Relaxed structures: Pm-3m LaZn(100) on Fm-3m SrO(100)

1 cell of LaZn(100) on 1 of SrO(100), with [001] along [011]; the film is strained by −2.6% and −2.6% in the plane and +3.5% along its normal. The learned potential PET-MAD placed the film on the substrate, for up to three pairs of terminations. DFT then relaxed up to 6 Å on each side of the interface, with the rest of the substrate held and the rest of the film rigid, and the same atoms of each slab alone.

The interface (4 La, 7 O, 7 Sr and 4 Zn atoms), relaxed in r2SCAN+rVV10:
22
Lattice="3.6408 0 0 0 3.6408 0 0 0 44.8" pbc="T T F"
Sr 3.64 0 6.938
O 1.819 1.816 7.008
O 3.639 0.001 9.489
Sr 1.821 1.822 9.488
Sr 0 0 12.069
O 1.82 1.82 12.069
O 0 0 14.643
Sr 1.82 1.82 14.643
Sr 0 0 17.218
O 1.82 1.82 17.218
O 0.003 0.001 19.802
Sr 1.824 1.823 19.787
O 1.826 1.822 22.293
Sr 0.005 0.002 22.379
Zn 1.826 1.822 24.406
La 0.007 0.001 26.479
Zn 1.829 1.822 28.415
La 0.008 0.001 30.305
Zn 1.828 1.821 32.239
La 0.007 0.001 34.1
Zn 1.832 1.817 36.099
La 0.009 3.635 37.85

The strained slab of Pm-3m LaZn(100) alone (4 La and 4 Zn atoms), relaxed in r2SCAN+rVV10:
8
Lattice="3.6408 0 0 0 3.6408 0 0 0 26.88" pbc="T T F"
Zn 1.831 1.823 6.771
La 0.01 0.003 8.653
Zn 1.83 1.825 10.569
La 0.009 0.005 12.471
Zn 1.83 1.826 14.405
La 0.009 0.005 16.266
Zn 1.834 1.822 18.265
La 0.011 3.639 20.016

The interface (4 La, 7 O, 7 Sr and 4 Zn atoms), relaxed in r2SCAN+rVV10:
22
Lattice="3.6408 0 0 0 3.6408 0 0 0 44.8" pbc="T T F"
Sr 3.64 0 6.755
O 1.819 1.816 6.825
O 3.639 0.001 9.306
Sr 1.821 1.822 9.305
Sr 0 0 11.886
O 1.82 1.82 11.886
O 0 0 14.46
Sr 1.82 1.82 14.46
Sr 0 0 17.035
O 1.82 1.82 17.035
O 3.639 0.002 19.61
Sr 1.819 1.823 19.595
Sr 3.638 0.004 22.135
O 1.817 1.825 22.2
La 1.816 1.827 24.824
Zn 3.633 0.007 26.647
La 1.808 1.827 28.571
Zn 3.631 0.007 30.458
La 1.811 1.827 32.392
Zn 3.639 0.007 34.323
La 1.815 1.821 36.237
Zn 3.639 0.002 37.996

The strained slab of Pm-3m LaZn(100) alone (4 La and 4 Zn atoms), relaxed in r2SCAN+rVV10:
8
Lattice="3.6408 0 0 0 3.6408 0 0 0 26.88" pbc="T T F"
La 1.784 1.847 6.908
Zn 3.604 0.026 8.65
La 1.784 1.847 10.6
Zn 3.603 0.027 12.471
La 1.782 1.848 14.405
Zn 3.611 0.028 16.335
La 1.787 1.841 18.249
Zn 3.611 0.022 20.009
